Relaxed point defects in Sr3Ga3Ge2TaO14 (P321)

Each is one defect in a periodic cell, named by the atoms that it adds and removes. Nearby atoms may have rearranged, and its site needn't be the most stable one. Unless it was free, the lattice is the bulk crystal's, which may come from another functional.

One interstitial Ga atom (Ga10Ge6O42Sr9Ta3, charge +1), loosely relaxed in r2SCAN:
70
Lattice="8.3958 0 -5.1176 -4.1979 7.271 -5.1176 4.1979 7.271 5.1176" pbc="T T T"
Ga 4.94 9.126 -7.809
Ga 2.206 7.26 -7.707
Ga 4.927 5.387 -7.538
O 6.685 9.482 -6.896
O 1.098 8.453 -6.783
O 4.768 3.825 -6.631
O 3.125 6.242 -6.458
O 5.702 6.64 -6.36
O 4.019 8.874 -6.257
Sr -0.484 7.284 -5.311
Sr 6.59 11.378 -5.174
Sr 6.683 3.119 -5.121
Sr 2.412 4.158 -5.071
Sr 2.4 10.382 -5.103
Ta 4.196 7.323 -5.046
Sr 7.904 7.293 -4.938
O 4.262 2.397 -4.158
O 0.071 9.737 -4.163
O 8.361 9.698 -4.081
O 4.102 5.675 -3.987
O 2.845 8.142 -3.954
O 8.192 12.919 -3.965
O -2.668 7.897 -3.898
O 5.66 7.961 -3.933
O 7.369 1.014 -3.789
O 8.918 3.417 -3.592
O 1.129 5.964 -3.568
O 0.505 3.339 -3.506
O 6.826 5.179 -3.504
O 9.463 6.086 -3.468
O 4.837 10.639 -3.485
O 2.622 12.333 -3.481
O 5.195 13.438 -3.492
O -1.713 5.067 -3.357
Ge -0.022 4.862 -2.72
Ge 8.395 4.881 -2.715
Ge 4.231 12.133 -2.73
Ga 5.243 5.497 -2.558
Ga -1.399 7.244 -2.565
Ga 2.007 7.259 -2.537
Ga 5.245 9.091 -2.523
Ge 4.256 2.429 -2.431
Ge -0.028 9.679 -2.427
Ge 8.381 9.637 -2.347
O 2.655 2.179 -1.67
O 4.838 3.923 -1.651
O 9.376 8.358 -1.618
O 1.118 8.586 -1.565
O 6.796 9.42 -1.571
O 0.487 11.209 -1.634
O -0.124 1.532 -1.187
O 2.907 6.354 -1.208
O 5.638 6.657 -1.198
O 4.027 8.907 -1.175
O 1.501 13.825 -1.168
O 11.285 6.342 -1.149
O 0.076 4.807 -0.986
O 8.393 4.823 -0.986
O 4.244 12.161 -0.997
Ta 0.04 14.458 -0.063
Sr 2.447 4.186 -0.018
Ta 4.174 7.314 -0.014
Sr 7.739 7.263 0.014
Sr 2.372 10.412 -0.001
O 3.999 5.734 1.21
O 5.646 7.912 1.199
O 2.874 8.243 1.176
Ga 5.23 5.444 2.528
Ga 5.245 9.098 2.536
Ga 2.171 7.276 2.556

One interstitial Ga atom (Ga10Ge6O42Sr9Ta3, charge +2, atomic moments summing to 0.7 μB), loosely relaxed in r2SCAN:
70
Lattice="8.3958 0 -5.1176 -4.1979 7.271 -5.1176 4.1979 7.271 5.1176" pbc="T T T"
Ga 4.871 9.11 -7.857
Ga 2.206 7.261 -7.707
Ga 4.846 5.406 -7.498
O 6.725 9.273 -6.939
O 1.116 8.465 -6.791
O 4.805 3.815 -6.649
O 3.166 6.244 -6.475
O 5.727 6.628 -6.333
O 4.044 8.874 -6.254
Sr -0.487 7.284 -5.346
Sr 6.579 11.341 -5.185
Sr 6.68 3.126 -5.116
Sr 2.416 4.157 -5.068
Sr 2.406 10.396 -5.122
Ta 4.205 7.349 -5.017
Sr 7.904 7.295 -4.907
O 4.273 2.413 -4.163
O 0.069 9.691 -4.177
O 8.364 9.702 -4.083
O 4.082 5.695 -3.972
O 2.85 8.169 -3.951
O 8.207 12.905 -3.981
O -2.646 7.891 -3.916
O 5.665 7.968 -3.917
O 7.405 1.005 -3.778
O 8.947 3.428 -3.583
O 0.498 3.358 -3.493
O 6.825 5.173 -3.496
O 1.04 6.067 -3.539
O 9.468 6.081 -3.471
O 4.849 10.636 -3.483
O 2.631 12.324 -3.481
O 5.204 13.434 -3.486
O -1.672 5.261 -3.316
Ge -0.003 4.87 -2.699
Ge 8.397 4.887 -2.709
Ge 4.24 12.125 -2.727
Ga 5.243 5.502 -2.551
Ga -1.531 7.244 -2.563
Ga 2.073 7.261 -2.527
Ga 5.242 9.097 -2.5
Ge 4.264 2.439 -2.436
Ge -0.007 9.671 -2.447
Ge 8.378 9.632 -2.348
O 2.662 2.173 -1.679
O 4.831 3.931 -1.645
O 9.367 8.35 -1.621
O 1.021 8.48 -1.587
O 6.795 9.444 -1.56
O 0.478 11.186 -1.643
O -0.112 1.533 -1.177
O 2.927 6.33 -1.208
O 11.276 6.331 -1.161
O 5.641 6.683 -1.207
O 3.978 8.9 -1.192
O 1.498 13.807 -1.182
O 8.405 4.815 -0.982
O 0.068 4.854 -0.97
O 4.249 12.155 -0.992
Ta 0.03 14.431 -0.097
Sr 2.455 4.182 -0.022
Ta 4.18 7.314 -0.01
Sr 7.744 7.262 0.017
Sr 2.373 10.431 0.024
O 4.005 5.73 1.204
O 5.645 7.928 1.19
O 2.881 8.254 1.179
Ga 5.239 5.431 2.513
Ga 2.161 7.28 2.545
Ga 5.25 9.096 2.54

One interstitial Ta atom (Ga9Ge6O42Sr9Ta4, charge +5), loosely relaxed in r2SCAN:
70
Lattice="8.3958 0 -5.1176 -4.1979 7.271 -5.1176 4.1979 7.271 5.1176" pbc="T T T"
Ga 4.826 9.093 -7.861
Ga 2.285 7.266 -7.744
Ga 4.924 5.488 -7.514
O 6.679 9.331 -6.954
O 1.233 8.545 -6.885
O 4.87 3.868 -6.694
O 3.351 6.283 -6.542
O 5.993 6.824 -6.459
O 4.052 8.897 -6.24
Sr -0.424 7.251 -5.693
Sr 6.68 3.112 -5.096
Sr 2.542 4.156 -5.135
Sr 2.459 10.445 -5.147
Sr 6.517 11.381 -5.077
Ta 4.166 7.409 -4.986
Sr 7.843 7.32 -4.627
O 4.291 2.442 -4.219
O 8.361 9.767 -4.102
O 4.115 5.71 -4.015
O 2.718 8.119 -4.017
O -0.163 9.163 -3.982
O 8.317 12.916 -4.034
O -2.503 7.862 -3.934
O 5.608 7.997 -3.913
O 7.537 0.978 -3.795
O 8.924 3.399 -3.59
O 0.622 3.414 -3.527
O 9.533 6.016 -3.465
O 4.783 10.556 -3.452
O 2.729 12.422 -3.549
O 5.294 13.386 -3.451
O 6.853 5.206 -3.443
O -1.612 5.401 -3.291
O 0.593 6.445 -3.269
Ge 8.432 4.861 -2.687
Ta -1.165 7.405 -2.696
Ge 4.281 12.08 -2.724
Ge 0.012 4.81 -2.646
Ga 5.245 5.53 -2.565
Ge 4.319 2.495 -2.495
Ga 2.155 7.515 -2.359
Ga 5.171 9.014 -2.41
Ge 8.35 9.705 -2.365
Ge -0.057 9.853 -2.376
O 2.726 2.12 -1.753
O 9.284 8.357 -1.673
O 0.7 11.258 -1.744
O 4.819 3.973 -1.63
O 0.554 8.296 -1.601
O 6.755 9.503 -1.572
O 3.597 8.745 -1.404
O 5.524 6.888 -1.326
O -0.07 1.552 -1.198
O 2.773 6.245 -1.194
O 11.294 6.333 -1.208
O 1.536 13.827 -1.23
O 8.414 4.817 -0.959
O 4.297 12.114 -0.982
O 0.009 4.801 -0.934
Sr 2.341 4.088 -0.08
Ta 4.055 7.192 -0.005
Sr 7.723 7.259 0.006
Sr 2.399 10.524 0.081
O 4.052 5.553 1.051
O 2.863 8.236 1.15
O 5.544 7.778 1.232
Ga 5.342 5.6 2.366
Ga 2.106 7.308 2.549
Ga 5.286 9.07 2.51
Ta 4.24 7.133 4.944

One interstitial Ta atom (Ga9Ge6O42Sr9Ta4, charge +4, atomic moments summing to 0.7 μB), loosely relaxed in r2SCAN:
70
Lattice="8.3958 0 -5.1176 -4.1979 7.271 -5.1176 4.1979 7.271 5.1176" pbc="T T T"
Ga 4.874 9.083 -7.87
Ga 2.26 7.304 -7.711
Ga 4.953 5.54 -7.533
O 6.763 9.337 -7.077
O 1.236 8.602 -6.826
O 4.891 3.898 -6.727
O 3.308 6.292 -6.535
O 5.958 6.843 -6.486
O 4.09 8.917 -6.25
Sr -0.451 7.125 -5.852
Sr 2.495 10.423 -5.173
Sr 6.613 11.29 -5.173
Sr 6.655 3.132 -5.083
Sr 2.521 4.162 -5.109
Ta 4.24 7.394 -5.029
Sr 7.867 7.294 -4.722
O 4.281 2.477 -4.174
O -0.277 8.758 -4.065
O 8.381 9.708 -4.086
O 4.147 5.708 -4.028
O 2.803 8.126 -4.029
O 8.258 12.909 -4.024
O -2.642 7.809 -3.912
O 5.665 7.994 -3.921
O 7.442 1.012 -3.81
O 8.921 3.408 -3.575
O 0.603 3.416 -3.497
O 4.866 10.561 -3.491
O 2.66 12.308 -3.474
O 6.849 5.196 -3.425
O 9.52 6.038 -3.445
O -1.584 5.425 -3.343
O 0.682 6.388 -3.256
O 5.117 13.502 -3.302
Ta -1.079 7.448 -2.807
Ge 8.429 4.869 -2.669
Ge 4.265 12.022 -2.725
Ge 0.001 4.817 -2.631
Ga 5.241 5.538 -2.55
Ge 0.047 9.907 -2.582
Ga 10.503 7.325 -2.535
Ge 4.301 2.519 -2.448
Ga 2.197 7.508 -2.387
Ga 5.21 9.009 -2.42
Ge 8.368 9.713 -2.352
O 2.702 2.15 -1.715
O 0.618 8.35 -1.68
O 4.798 4.002 -1.586
O 9.311 8.39 -1.62
O 6.775 9.52 -1.56
O 0.556 11.268 -1.505
O 3.646 8.762 -1.406
O 5.563 6.884 -1.323
O 1.462 13.91 -1.293
O -0.139 1.56 -1.216
O 2.826 6.267 -1.197
O 11.244 6.333 -1.164
O 4.269 11.985 -0.979
O -0.007 4.808 -0.914
O 8.424 4.83 -0.939
Sr 2.332 4.162 -0.057
Ta 4.107 7.234 0.018
Sr 7.732 7.279 0.019
Sr 2.391 10.459 0.098
O 4.08 5.626 1.107
O 5.572 7.978 1.109
O 2.85 8.22 1.158
Ga 5.272 5.432 2.496
Ga 5.272 9.082 2.54
Ta 4.197 7.161 4.984

One interstitial Ge atom (Ga9Ge7O42Sr9Ta3, charge +4), loosely relaxed in r2SCAN:
70
Lattice="8.3958 0 -5.1176 -4.1979 7.271 -5.1176 4.1979 7.271 5.1176" pbc="T T T"
Ga 5.217 5.631 -7.836
Ga 2.286 7.057 -7.756
Ga 5.169 9.059 -7.78
O 6.845 9.328 -6.975
O 4.77 4.083 -6.81
O 1.005 8.285 -6.606
O 4.131 8.899 -6.251
O 5.632 6.522 -6.225
O 2.663 6.611 -5.928
Sr -1.228 7.012 -5.378
Sr 6.559 3.227 -5.17
Sr 6.585 11.352 -5.206
Sr 7.867 7.268 -5.104
Ta 4.494 7.41 -5.059
Sr 2.64 10.71 -5.137
Sr 2.582 4.217 -5.033
Ge 1.488 7.699 -4.911
O 0.211 8.929 -4.245
O 8.392 9.801 -4.182
O 4.246 2.475 -3.985
O 2.843 8.411 -3.977
O 6.98 1.099 -3.853
O 5.769 8.133 -3.894
O -2.963 7.637 -3.802
O 1.062 6.336 -3.704
O -1.608 5.142 -3.62
O 3.963 6.064 -3.626
O 7.775 13.116 -3.592
O 8.933 3.358 -3.545
O 0.721 3.504 -3.499
O 6.744 5.105 -3.457
O 9.371 6.111 -3.537
O 4.789 10.693 -3.459
O 2.596 12.452 -3.394
O 5.041 13.51 -3.388
Ge 0.009 5.014 -2.878
Ge 8.371 4.865 -2.748
Ga 1.009 1.901 -2.596
Ga 10.407 7.335 -2.602
Ge 4.186 12.162 -2.646
Ge 0.093 9.32 -2.491
Ga 0.968 12.539 -2.544
Ga 5.229 5.444 -2.41
Ga 5.285 9.209 -2.448
Ge 8.383 9.848 -2.446
Ge 4.2 2.382 -2.261
Ga 2.6 7.367 -2.35
O 0.735 10.844 -1.907
O 9.387 8.59 -1.689
O 2.59 2.075 -1.556
O 1.095 8.193 -1.582
O 6.832 9.591 -1.559
O 4.818 3.853 -1.49
O 3.927 8.585 -1.377
O 0.028 5.036 -1.152
O -0.11 1.613 -1.143
O 2.991 6.177 -1.052
O 10.933 6.441 -1.061
O 8.471 4.874 -1.023
O 5.747 6.527 -1.019
O 0.963 13.489 -0.996
O 4.184 12.081 -0.915
Sr 2.25 4.187 -0.054
Ta 12.253 7.349 -0.024
Sr 7.864 7.388 0.002
Sr 2.411 10.264 -0.042
Ta 4.276 7.121 0.148
O 5.679 7.951 1.243
O 3.008 8.213 1.247
O 3.96 5.572 1.255

One interstitial Ge atom (Ga9Ge7O42Sr9Ta3, charge +2), loosely relaxed in r2SCAN:
70
Lattice="8.3958 0 -5.1176 -4.1979 7.271 -5.1176 4.1979 7.271 5.1176" pbc="T T T"
Ga 4.893 9.121 -7.823
Ga 2.206 7.265 -7.712
Ga 4.812 5.398 -7.504
O 6.693 9.395 -6.912
O 1.119 8.467 -6.793
O 4.799 3.817 -6.642
O 3.162 6.239 -6.481
O 5.712 6.66 -6.397
O 4.019 8.881 -6.246
Sr -0.462 7.288 -5.345
Sr 6.565 11.349 -5.184
Sr 6.684 3.12 -5.117
Sr 2.418 4.15 -5.064
Sr 2.39 10.406 -5.108
Ta 4.181 7.358 -5.014
Sr 7.914 7.312 -4.917
O 4.274 2.405 -4.166
O 0.056 9.684 -4.16
O 8.365 9.701 -4.078
O 4.107 5.688 -4
O 8.194 12.891 -3.99
O 5.655 7.975 -3.935
O 2.828 8.152 -3.947
O 7.413 1.004 -3.777
O -2.649 7.842 -3.841
O 8.927 3.416 -3.596
O 0.494 3.322 -3.505
O 6.826 5.18 -3.512
O 1.086 6.01 -3.544
O 9.465 6.079 -3.479
O 4.839 10.635 -3.479
O 2.636 12.34 -3.479
O 5.209 13.434 -3.49
O -1.679 5.222 -3.318
Ge 0.01 4.836 -2.713
Ge 8.393 4.882 -2.721
Ge 4.243 12.13 -2.725
Ga 5.246 5.5 -2.562
Ge -1.453 7.189 -2.571
Ga 2.027 7.266 -2.511
Ga 5.245 9.095 -2.503
Ge 4.265 2.439 -2.44
Ge -0.027 9.7 -2.426
Ge 8.381 9.632 -2.345
O 2.668 2.174 -1.676
O 4.832 3.934 -1.651
O 9.374 8.352 -1.618
O 1.054 8.546 -1.569
O 6.797 9.436 -1.562
O 0.488 11.217 -1.64
O -0.092 1.535 -1.158
O 2.913 6.34 -1.204
O 11.276 6.338 -1.165
O 5.638 6.683 -1.219
O 3.994 8.903 -1.185
O 1.506 13.825 -1.167
O 0.065 4.846 -0.983
O 8.393 4.816 -0.993
O 4.258 12.165 -0.99
Ta 0.019 14.427 -0.091
Sr 2.452 4.181 -0.019
Ta 4.179 7.311 -0.014
Sr 7.744 7.254 0.012
Sr 2.366 10.422 0.008
O 4.01 5.725 1.2
O 5.65 7.903 1.2
O 2.884 8.25 1.178
Ga 5.246 5.455 2.515
Ga 2.155 7.279 2.538
Ga 5.259 9.076 2.545

One interstitial Ge atom (Ga9Ge7O42Sr9Ta3, charge +3, atomic moments summing to 0.8 μB), loosely relaxed in r2SCAN:
70
Lattice="8.3958 0 -5.1176 -4.1979 7.271 -5.1176 4.1979 7.271 5.1176" pbc="T T T"
Ga 5.168 5.592 -7.808
Ga 2.291 7.122 -7.817
Ga 5.213 9.056 -7.743
O 6.865 9.25 -6.91
O 4.698 4.061 -6.789
O 1.355 8.615 -6.729
O 5.639 6.505 -6.229
O 4.173 8.908 -6.23
O 2.73 6.579 -6.041
Sr 6.55 3.236 -5.197
Sr -1.174 6.956 -5.16
Sr 7.878 7.281 -5.15
Sr 2.589 10.65 -5.219
Sr 6.622 11.319 -5.237
Ta 4.469 7.373 -5.066
Ge 1.452 7.685 -5.063
Sr 2.531 4.22 -5.039
O 0.209 9.22 -4.234
O 8.373 9.756 -4.149
O 6.964 1.104 -3.974
O 4.216 2.515 -4.043
O 2.797 8.334 -4.02
O 5.752 8.084 -3.888
O -2.99 7.627 -3.772
O 3.969 5.981 -3.705
O 7.769 13.104 -3.654
O 9.025 3.362 -3.506
O -1.613 5.061 -3.511
O 9.342 6.142 -3.533
O 1.064 6.267 -3.463
O 0.762 3.453 -3.418
O 6.755 5.034 -3.43
O 4.881 10.724 -3.441
O 2.576 12.289 -3.406
O 4.927 13.619 -3.251
Ge 0.027 4.937 -2.754
Ge 8.396 4.861 -2.742
Ga 1.09 1.829 -2.572
Ga 10.409 7.334 -2.605
Ge 4.173 12.145 -2.627
Ga 0.969 12.586 -2.571
Ga 5.219 5.458 -2.451
Ga 5.268 9.18 -2.461
Ge 0.088 9.459 -2.483
Ga 2.435 7.328 -2.394
Ge 8.354 9.808 -2.415
Ge 4.253 2.409 -2.316
O 9.403 8.58 -1.664
O 0.524 11.011 -1.738
O 2.694 1.949 -1.569
O 1.12 8.366 -1.554
O 4.7 3.935 -1.518
O 6.813 9.514 -1.532
O 3.89 8.604 -1.398
O -0.095 1.644 -1.155
O 2.923 6.204 -1.063
O 11.01 6.402 -1.116
O 5.722 6.56 -1.072
O 1.076 13.667 -1.115
O -0.016 4.93 -1.024
O 8.475 4.883 -1.011
O 4.134 12.02 -0.895
Sr 2.34 4.12 -0.075
Ta 12.293 7.356 -0.069
Sr 7.837 7.387 -0.006
Sr 2.385 10.25 -0.038
Ta 4.237 7.146 0.088
O 3.974 5.577 1.201
O 5.667 7.907 1.217
O 2.988 8.21 1.232

O in place of one Sr atom (Ga9Ge6O43Sr8Ta3, charge +2, atomic moments summing to 1.7 μB), loosely relaxed in r2SCAN:
69
Lattice="8.3958 0 -5.1176 -4.1979 7.271 -5.1176 4.1979 7.271 5.1176" pbc="T T T"
Ta 4.242 7.454 -10.011
Ga 5.254 5.456 -7.629
Ga 5.255 9.162 -7.598
Ga 2.05 7.365 -7.492
O 4.769 3.902 -6.697
O 6.797 9.67 -6.721
O 1.016 8.583 -6.626
O 2.939 6.309 -6.31
O 5.674 6.674 -6.319
O 3.976 8.865 -6.343
O -0.969 6.328 -5.705
Sr 2.361 10.362 -5.195
Sr 6.615 3.172 -5.079
Sr 2.546 4.159 -5.058
Sr 7.797 7.222 -5.109
Ta 4.219 7.309 -5.113
Sr 6.707 11.471 -5.01
O 4.235 2.4 -4.124
O 8.431 9.643 -4.069
O -0.048 10.137 -4.136
O 4.097 5.724 -3.951
O 5.661 8.049 -3.972
O 8.328 13 -3.97
O 7.038 0.899 -3.896
O -2.7 8.032 -3.869
O 2.905 8.246 -3.945
O 0.485 3.245 -3.64
O 1.089 5.892 -3.624
O 8.903 3.374 -3.464
O -1.679 4.893 -3.491
O 6.885 5.203 -3.458
O 2.506 12.308 -3.534
O 9.491 6.102 -3.403
O 5.084 13.557 -3.397
O 4.995 10.765 -3.159
Ge -0.04 4.782 -2.84
Ga 1.98 7.223 -2.751
Ge 4.099 12.225 -2.843
Ge 8.441 4.887 -2.639
Ga 5.278 5.499 -2.577
Ga 5.317 9.018 -2.46
Ge 4.186 2.456 -2.382
Ge -0.014 9.818 -2.368
Ge 8.48 9.628 -2.329
O 2.522 2.382 -1.801
O 0.858 8.395 -1.807
O 4.827 3.967 -1.676
O 9.536 8.393 -1.551
O 0.72 11.254 -1.647
O 6.906 9.333 -1.538
O 2.775 6.396 -1.275
O 5.622 6.712 -1.231
O -0.051 1.614 -1.098
O -0.07 4.846 -1.095
O 4.097 8.879 -1.093
O 3.812 12.352 -0.979
O 2.001 13.73 -1.011
O 8.497 4.881 -0.899
Sr 2.166 4.168 -0.131
Ta 4.061 7.176 -0.106
Sr 7.701 7.355 0.029
Sr 2.331 10.248 0.056
O 3.975 5.438 0.94
O 2.912 8.134 1.162
O 5.482 7.494 1.518
Ga 5.049 5.608 2.439
Ga 5.179 9.047 2.491
Ga 2.254 7.243 2.617
O 3.57 6.352 3.642

O in place of one Sr atom (Ga9Ge6O43Sr8Ta3, charge -2), loosely relaxed in r2SCAN:
69
Lattice="8.3958 0 -5.1176 -4.1979 7.271 -5.1176 4.1979 7.271 5.1176" pbc="T T T"
Ga 5.259 5.562 -7.654
Ga 2.167 7.324 -7.664
Ga 5.237 9.152 -7.556
O 4.671 3.971 -6.742
O 1.142 8.522 -6.737
O 6.828 9.67 -6.719
O 3.027 6.317 -6.395
O 4.095 8.857 -6.189
O 5.708 6.437 -6.071
Sr 6.566 3.142 -5.183
Sr 2.346 4.155 -5.063
Ta 4.214 7.212 -5.068
Sr 7.792 7.262 -5.137
Sr 2.388 10.308 -5.129
Sr 6.639 11.487 -5.082
O -2.371 7.737 -4.597
O 4.293 2.331 -4.13
O 8.362 9.7 -4.144
O 0.104 10.055 -4.089
O 8.35 12.961 -4.051
O 7.332 0.97 -3.864
O 4.003 5.632 -3.898
O 5.671 7.894 -3.889
O 2.9 8.159 -3.915
O 4.804 10.642 -3.592
O 2.659 12.385 -3.551
O 0.556 3.23 -3.482
O 9.05 3.334 -3.505
O 6.809 5.005 -3.486
O 1.051 5.928 -3.514
O 9.359 6.132 -3.494
O 5.234 13.418 -3.479
O -1.654 4.772 -3.305
O -2.501 7.558 -3.137
Ge 0.012 4.743 -2.709
Ge 8.412 4.831 -2.739
Ge 4.232 12.122 -2.741
Ga 5.232 5.434 -2.559
Ga 2.022 7.202 -2.621
Ga 5.195 9.108 -2.598
Ge 4.217 2.381 -2.385
Ge 8.348 9.743 -2.41
Ge 0.025 9.774 -2.399
O 2.572 2.337 -1.755
O 0.908 8.397 -1.696
O 9.332 8.445 -1.665
O 4.808 3.899 -1.63
O 6.751 9.498 -1.649
O 0.708 11.24 -1.581
O 2.895 6.333 -1.252
O 3.958 8.843 -1.281
O -0.309 1.638 -1.226
O 11.202 6.331 -1.189
O 5.67 6.602 -1.229
O 0.059 4.849 -0.964
O 8.417 4.814 -1.008
O 4.272 11.844 -1.05
Sr 2.448 4.165 -0.072
Ta 4.191 7.286 -0.077
Sr 7.764 7.26 -0.021
Sr 2.477 10.383 0.028
O 5.663 8.02 0.982
O 4.014 5.708 1.109
O 2.876 8.184 1.137
Ga 5.241 5.431 2.43
Ga 2.11 7.31 2.539
Ga 5.237 8.895 2.576
O 5.418 6.934 3.435
Ta 4.201 7.246 4.998

O in place of one Sr atom (Ga9Ge6O43Sr8Ta3, charge -4), loosely relaxed in r2SCAN:
69
Lattice="8.3958 0 -5.1176 -4.1979 7.271 -5.1176 4.1979 7.271 5.1176" pbc="T T T"
Ga 5.252 5.491 -7.706
Ga 2.09 7.317 -7.718
Ga 5.296 9.035 -7.693
O 4.776 3.922 -6.752
O 1.127 8.59 -6.759
O 6.824 9.44 -6.747
O 2.909 6.358 -6.362
O 5.66 6.653 -6.354
O 4.084 8.88 -6.315
Sr 7.821 7.377 -5.335
Sr 6.611 2.991 -5.187
Sr 2.382 10.333 -5.2
Sr 6.678 11.403 -5.214
Sr 2.381 4.153 -5.122
Ta 4.174 7.265 -5.14
O 4.171 2.371 -4.143
O 4.159 5.615 -4.08
O 8.323 9.68 -4.13
O 7.058 0.901 -4.004
O -2.857 7.899 -3.962
O 5.691 7.89 -3.952
O 2.943 8.176 -3.928
O 0.265 10.556 -3.922
O 8.22 12.896 -3.943
O 0.465 3.227 -3.566
O 4.854 10.656 -3.59
O 9.146 3.395 -3.486
O 6.772 4.869 -3.475
O 9.244 6.22 -3.512
O 2.557 12.234 -3.51
O -1.601 4.952 -3.437
O 1.454 5.624 -3.382
O 5.047 13.467 -3.443
O -0.012 7.852 -3.218
Ge 0.033 4.78 -2.779
Ge 8.4 4.842 -2.762
Ga 1.758 7.352 -2.693
Ge 4.158 12.095 -2.739
Ga 0.846 12.405 -2.701
Ga 5.221 5.457 -2.608
Ga 5.251 9.099 -2.636
Ge 0.066 9.526 -2.463
Ge 4.159 2.403 -2.399
Ge 8.404 9.688 -2.411
O 2.528 2.303 -1.714
O 4.681 3.954 -1.659
O 9.415 8.435 -1.661
O 6.812 9.43 -1.648
O 0.423 11.127 -1.453
O 1.334 8.707 -1.377
O 1.28 13.696 -1.361
O -0.179 1.504 -1.261
O 2.836 6.468 -1.225
O 5.602 6.564 -1.205
O 4.139 8.941 -1.199
O 11.129 6.335 -1.132
O -0.024 4.801 -1.024
O 8.349 4.856 -1.027
O 4.299 11.852 -1.049
Sr 2.459 4.257 -0.097
Ta 4.104 7.351 -0.084
Sr 2.413 10.453 -0.06
Ta 0.094 14.441 -0.096
Sr 7.74 7.257 -0.05
O 5.67 7.899 1.1
O 2.863 8.306 1.156
O 3.794 5.895 1.28
Ga 2.182 7.24 2.497
Ga 5.213 8.999 2.479

O in place of one Sr atom (Ga9Ge6O43Sr8Ta3, charge +1, atomic moments summing to 0.9 μB), loosely relaxed in r2SCAN:
69
Lattice="8.3958 0 -5.1176 -4.1979 7.271 -5.1176 4.1979 7.271 5.1176" pbc="T T T"
Ta 4.264 7.379 -10.05
Ga 5.238 5.461 -7.616
Ga 5.246 9.116 -7.608
Ga 2.064 7.355 -7.523
O 4.791 3.903 -6.673
O 1.046 8.599 -6.667
O 6.786 9.537 -6.692
O 3.937 8.859 -6.362
O 2.935 6.304 -6.312
O 5.666 6.691 -6.321
O -1.055 6.39 -5.903
Sr 2.307 10.328 -5.154
Sr 6.665 3.147 -5.092
Sr 7.789 7.224 -5.091
Ta 4.207 7.319 -5.107
Sr 2.532 4.165 -5.045
Sr 6.701 11.423 -5.047
O 4.271 2.434 -4.125
O 8.424 9.648 -4.052
O -0.032 10.012 -4.108
O 4.115 5.723 -3.962
O 5.655 8.076 -3.99
O 7.051 0.859 -3.939
O -2.714 7.994 -3.883
O 2.915 8.236 -3.921
O 8.289 12.96 -3.94
O 0.475 3.289 -3.626
O 1.114 5.914 -3.602
O 8.958 3.368 -3.457
O 2.486 12.301 -3.535
O -1.672 4.923 -3.445
O 6.879 5.154 -3.448
O 9.477 6.108 -3.41
O 5.06 13.551 -3.387
O 4.991 10.766 -3.189
Ge -0.026 4.819 -2.812
Ge 4.085 12.212 -2.827
Ga 2.022 7.21 -2.691
Ge 8.45 4.872 -2.641
Ga 5.278 5.518 -2.565
Ga 5.311 9.017 -2.453
Ge 4.199 2.482 -2.384
Ge -0.04 9.685 -2.396
Ge 8.48 9.641 -2.316
O 2.539 2.458 -1.791
O 0.876 8.328 -1.733
O 4.817 3.997 -1.644
O 9.532 8.394 -1.556
O 0.641 11.136 -1.6
O 6.901 9.369 -1.533
O 2.867 6.403 -1.25
O 5.642 6.81 -1.31
O -0.062 1.551 -1.146
O -0.009 4.845 -1.063
O 4.062 8.965 -1.109
O 1.767 13.683 -1.091
O 3.709 12.344 -1.002
O 8.493 4.882 -0.901
Sr 2.302 4.207 -0.065
Ta 4.132 7.271 -0.065
Sr 7.727 7.357 0.011
Sr 2.314 10.291 0.086
O 4.044 5.608 1.005
O 2.917 8.184 1.18
O 5.607 7.758 1.306
Ga 5.041 5.433 2.526
Ga 5.21 9.102 2.496
Ga 2.258 7.244 2.604
O 3.467 6.273 3.668

O in place of one Sr atom (Ga9Ge6O43Sr8Ta3, charge -1, atomic moments summing to 0.9 μB), loosely relaxed in r2SCAN:
69
Lattice="8.3958 0 -5.1176 -4.1979 7.271 -5.1176 4.1979 7.271 5.1176" pbc="T T T"
Ga 2.243 7.309 -7.664
Ga 5.195 5.43 -7.595
Ga 5.049 9.095 -7.646
O 1.228 8.558 -6.79
O 4.689 3.9 -6.665
O 6.685 9.643 -6.74
O 3.012 6.277 -6.358
O 5.653 6.623 -6.281
O 4.045 8.885 -6.156
Sr 7.733 7.266 -5.159
Sr 6.644 3.079 -5.141
Sr 2.344 4.176 -5.08
Ta 4.179 7.244 -5.059
Sr 2.356 10.319 -5.121
Sr 6.62 11.456 -5.101
O -2.126 7.659 -4.647
O 4.314 2.314 -4.134
O 8.336 9.701 -4.106
O 0.064 10.097 -4.088
O 8.393 12.976 -4.015
O 4.019 5.639 -3.927
O 5.655 7.864 -3.877
O 2.883 8.176 -3.905
O 7.68 0.943 -3.697
O 4.849 10.649 -3.556
O 2.667 12.339 -3.559
O 0.549 3.296 -3.499
O 9.004 3.363 -3.544
O 6.779 5.015 -3.499
O 1.037 5.964 -3.526
O 9.324 6.14 -3.532
O 5.258 13.44 -3.481
O -1.982 7.947 -3.366
O -1.687 4.83 -3.345
Ge 8.387 4.843 -2.751
Ge -0.029 4.806 -2.734
Ge 4.249 12.137 -2.731
Ga 5.219 5.447 -2.561
Ga 1.983 7.235 -2.611
Ga 5.206 9.098 -2.584
Ge 4.239 2.376 -2.392
Ge -0.111 9.734 -2.415
Ge 8.347 9.689 -2.371
O 2.604 2.273 -1.728
O 0.836 8.398 -1.707
O 4.765 3.916 -1.634
O 9.373 8.427 -1.634
O 6.76 9.428 -1.602
O 0.583 11.187 -1.581
O -0.128 1.597 -1.161
O 2.842 6.376 -1.217
O 11.148 6.396 -1.161
O 5.621 6.58 -1.18
O 3.974 8.856 -1.249
O -0.009 4.848 -0.988
O 8.405 4.843 -1.021
O 4.265 11.874 -1.041
Sr 2.42 4.182 -0.089
Ta 4.154 7.3 -0.06
Sr 7.737 7.25 -0.005
Sr 2.424 10.411 -0.016
O 5.633 7.95 1.09
O 3.918 5.745 1.178
O 2.872 8.25 1.161
Ga 5.218 5.303 2.377
Ga 2.066 7.292 2.474
Ga 5.257 9.025 2.527
O 5.509 6.625 3.606
Ta 4.237 7.139 4.889
